Relaxed surfaces of ScAsS3 (Pnma)

Miller indices refer to the conventional cell with roughly a = 9.5 Å, b = 3.6 Å, c = 13.4 Å. A slab's termination, or an adsorbate's site, needn't be the most stable one. Unless it was free, the lattice is the bulk crystal's, which may come from another functional.

A (001) slab (4 As, 12 S and 4 Sc atoms), relaxed in r2SCAN:
20
Lattice="3.6238 0 0 0 9.5886 0 0 0 27.0298" pbc="T T F"
S 0.906 7.841 7.442
As 2.718 9.013 8.48
S 2.718 4.733 8.577
Sc 0.906 6.147 9.528
S 0.906 1.556 10.001
S 2.718 7.91 10.422
Sc 2.718 3.396 10.676
S 0.906 4.798 11.651
As 0.906 0.631 12.067
S 2.718 1.919 12.921
S 2.718 6.714 14.109
As 0.906 5.425 14.963
S 0.906 0.004 15.379
Sc 2.718 8.191 16.354
S 2.718 3.115 16.607
S 0.906 6.35 17.028
Sc 0.906 1.352 17.502
As 2.718 4.219 18.549
S 2.718 9.527 18.453
S 0.906 3.047 19.588

A (103) slab (12 As, 36 S and 12 Sc atoms), relaxed in r2SCAN with the first 34 atoms held:
60
Lattice="3.6238 0 0 0 31.7429 0 0 0 30.3893" pbc="T T F"
As 0.906 5.663 11.789
Sc 0.906 1.051 12.209
S 2.718 3.004 12.282
S 2.718 12.079 12.361
S 0.906 15.207 12.523
S 2.718 31.111 12.538
S 2.718 18.676 12.709
S 0.906 21.756 13.626
S 0.906 9.322 13.797
S 2.718 25.225 13.812
S 0.906 28.353 13.974
S 0.906 5.686 14.053
Sc 2.718 7.638 14.126
As 2.718 3.026 14.546
S 0.906 1.501 14.831
As 0.906 20.007 15.063
Sc 2.718 23.067 15.075
Sc 0.906 26.055 15.314
As 2.718 29.114 15.326
S 2.718 15.877 15.559
As 0.906 14.353 15.844
Sc 0.906 9.74 16.263
S 2.718 11.693 16.336
S 2.718 20.768 16.415
S 2.718 8.057 16.592
S 0.906 23.896 16.577
S 2.718 27.365 16.763
S 0.906 30.446 17.68
S 2.718 2.172 17.867
S 0.906 18.011 17.852
S 0.906 5.3 18.028
S 0.906 14.375 18.107
Sc 2.718 16.328 18.181
As 2.718 11.715 18.6
S 2.718 30.005 7.425
As 0.906 28.561 8.007
S 0.906 13.096 9.562
S 0.906 0.693 9.74
S 2.718 16.545 9.736
S 0.906 19.779 9.96
Sc 2.718 30.763 10.064
S 0.906 28.81 10.18
As 0.906 11.402 10.977
Sc 2.718 14.41 10.998
Sc 0.906 17.38 11.215
As 2.718 20.463 11.367
S 2.718 7.183 11.455
S 0.906 10.196 18.934
As 0.906 28.658 19.023
Sc 2.718 -0.001 19.174
Sc 0.906 2.969 19.392
As 2.718 5.977 19.412
S 2.718 20.312 20.209
Sc 0.906 18.359 20.325
S 2.718 29.343 20.429
S 2.718 16.686 20.649
S 0.906 0.834 20.653
S 2.718 4.283 20.827
As 2.718 20.56 22.382
S 0.906 19.116 22.964

A (102) slab (8 As, 24 S and 8 Sc atoms), relaxed in r2SCAN with the first 20 atoms held:
40
Lattice="3.6238 0 0 0 23.4074 0 0 0 29.0721" pbc="T T F"
S 0.906 13.141 12.063
Sc 0.906 0.85 12.579
S 2.718 22.543 12.611
S 2.718 16.526 12.847
S 2.718 7.016 12.948
S 2.718 2.761 12.989
As 0.906 5.465 12.965
As 0.906 11.169 13.176
S 0.906 19.578 13.548
Sc 2.718 14.181 13.717
Sc 0.906 17.082 14.47
S 2.718 11.685 14.639
As 2.718 20.094 15.012
S 0.906 0.839 15.239
As 2.718 2.39 15.223
S 0.906 5.095 15.198
S 0.906 14.738 15.34
Sc 2.718 7.006 15.609
S 0.906 8.721 15.576
S 2.718 18.122 16.124
S 2.718 22.323 7.387
As 0.906 20.802 7.723
S 0.906 20.685 9.905
S 0.906 0.926 10.085
Sc 2.718 22.629 10.115
S 0.906 20.918 17.616
S 2.718 7.015 18.118
Sc 0.906 8.721 18.054
S 2.718 0.712 18.317
S 2.718 10.66 18.264
As 0.906 18.885 18.542
S 0.906 3.817 18.775
Sc 2.718 21.829 19.354
Sc 0.906 1.334 19.913
S 2.718 19.243 20.073
As 2.718 4.341 20.231
As 2.718 10.54 20.449
S 0.906 9.019 20.785
S 0.906 22.479 20.928
S 2.718 2.51 21.463
